Relaxed structures: ZnCd2Al2Se6

In ZnCd2Al2Se6, every Se atom was replaced by S or Te. Each began in the structure of ZnCd2Al2Se6, and the atoms and the lattice relaxed within its symmetry.

ZnCd2Al2Se6 (P1), relaxed in SG4 (VASP):
11
Lattice="3.5807 2.0473 6.5423 -3.5018 2.0495 6.4996 0.0413 -4.0753 6.5144" pbc="T T T"
Se -0.038 -0.173 1.249
Se 0.181 0.015 7.314
Al 0.076 0.06 9.733
Se -1.18 -1.915 10.36
Se 2.36 -0.036 10.515
Se -0.998 2.082 10.559
Cd -1.302 -2.039 12.978
Zn -0.942 2.186 13.025
Cd 2.515 -0.198 13.143
Se -0.001 0.081 13.889
Al 0.061 0.067 16.289

ZnCd2Al2S6 (P1), relaxed in r2SCAN (our DFT code):
11
Lattice="3.4947 1.9868 6.298 -3.3736 1.9996 6.2296 0.0716 -3.9396 6.2494" pbc="T T T"
S -0.031 -0.176 1.1
Cd -1.229 1.973 6.21
Cd -1.002 -2.128 6.367
S 0.226 0.032 7.036
Al 0.111 0.077 9.319
S -1.211 -1.667 9.946
S 2.209 -0.202 10.131
S -0.748 2.026 10.153
Zn -0.87 2.109 12.516
S 0.049 0.105 13.363
Al 0.104 0.088 15.62

ZnCd2Al2S6 (P1), relaxed in PBEsol (our DFT code):
11
Lattice="3.453 1.9701 6.2456 -3.3512 1.9802 6.1885 0.0596 -3.9042 6.2028" pbc="T T T"
S -0.038 -0.171 1.119
Cd -1.241 1.959 6.17
Cd -1.008 -2.116 6.307
S 0.203 0.028 6.975
Al 0.097 0.074 9.261
S -1.173 -1.716 9.875
S 2.221 -0.132 10.039
S -0.817 2.008 10.075
Zn -0.889 2.094 12.42
S 0.028 0.103 13.251
Al 0.088 0.086 15.513

ZnCd2Al2S6 (P1), relaxed in SG4 (VASP):
11
Lattice="3.4561 1.97 6.2304 -3.3512 1.9791 6.1721 0.0603 -3.906 6.1881" pbc="T T T"
S -0.036 -0.179 1.141
Cd -1.249 1.954 6.15
Cd -1.003 -2.127 6.302
S 0.21 0.027 6.957
Al 0.1 0.075 9.234
S -1.179 -1.707 9.838
S 2.216 -0.141 10.014
S -0.807 2.01 10.044
Zn -0.878 2.098 12.388
S 0.028 0.1 13.214
Al 0.088 0.087 15.471

ZnCd2Al2Te6 (P1), relaxed in PBEsol (our DFT code):
11
Lattice="3.8127 2.1917 7.0828 -3.7613 2.1927 7.055 0.0265 -4.3632 7.0623" pbc="T T T"
Te -0.038 -0.15 1.288
Te 0.146 0.015 7.926
Al 0.052 0.05 10.579
Te -1.216 -2.172 11.278
Te 2.568 0.06 11.403
Te -1.219 2.216 11.467
Cd -1.406 -2.164 14.068
Zn -1.066 2.328 14.117
Cd 2.64 -0.189 14.196
Te -0.021 0.082 15.049
Al 0.035 0.053 17.687

ZnCd2Al2Te6 (P1), relaxed in SG4 (VASP):
11
Lattice="3.8068 2.1884 7.0656 -3.7568 2.1872 7.0392 0.024 -4.3593 7.0474" pbc="T T T"
Te -0.035 -0.159 1.317
Te 0.149 0.013 7.907
Al 0.049 0.053 10.554
Te -1.215 -2.173 11.239
Te 2.563 0.065 11.378
Te -1.225 2.217 11.436
Cd -1.419 -2.169 14.029
Zn -1.06 2.328 14.083
Cd 2.64 -0.204 14.172
Te -0.027 0.076 15.009
Al 0.03 0.053 17.643

ZnCd2Al2S6 (P1), held on the lattice of ZnCd2Al2Se6, relaxed in r2SCAN (our DFT code):
11
Lattice="3.6207 2.0654 6.6161 -3.5292 2.0727 6.565 0.052 -4.1096 6.5818" pbc="T T T"
S -0.046 -0.149 0.93
S 0.192 0.021 7.441
Al 0.082 0.054 9.786
S -1.386 -1.564 10.548
S 2.155 -0.419 10.675
S -0.579 2.077 10.724
Cd -1.212 -2.023 13.138
Zn -0.928 2.147 13.192
Cd 2.5 -0.128 13.277
S 0.021 0.102 14.138
Al 0.073 0.056 16.46

ZnCd2Al2S6 (P1), held on the lattice of ZnCd2Al2Se6, relaxed in PBEsol (our DFT code):
11
Lattice="3.579 2.0471 6.5533 -3.5016 2.0512 6.5108 0.0422 -4.0729 6.5243" pbc="T T T"
S -0.051 -0.146 0.945
S 0.177 0.017 7.357
Al 0.072 0.05 9.704
S -1.344 -1.614 10.459
S 2.166 -0.348 10.573
S -0.644 2.056 10.635
Cd -1.224 -2.005 13.029
Zn -0.945 2.126 13.07
Cd 2.458 -0.131 13.153
S 0.005 0.097 13.998
Al 0.059 0.052 16.324

ZnCd2Al2S6 (P1), held on the lattice of ZnCd2Al2Se6, relaxed in SG4 (VASP):
11
Lattice="3.5806 2.047 6.5422 -3.5015 2.0493 6.4994 0.0416 -4.0753 6.5144" pbc="T T T"
S -0.05 -0.151 0.957
S 0.18 0.016 7.347
Al 0.073 0.049 9.685
S -1.35 -1.607 10.432
S 2.16 -0.359 10.553
S -0.632 2.055 10.613
Cd -1.228 -2.008 13.004
Zn -0.94 2.126 13.048
Cd 2.46 -0.137 13.136
S 0.003 0.095 13.977
Al 0.059 0.05 16.296
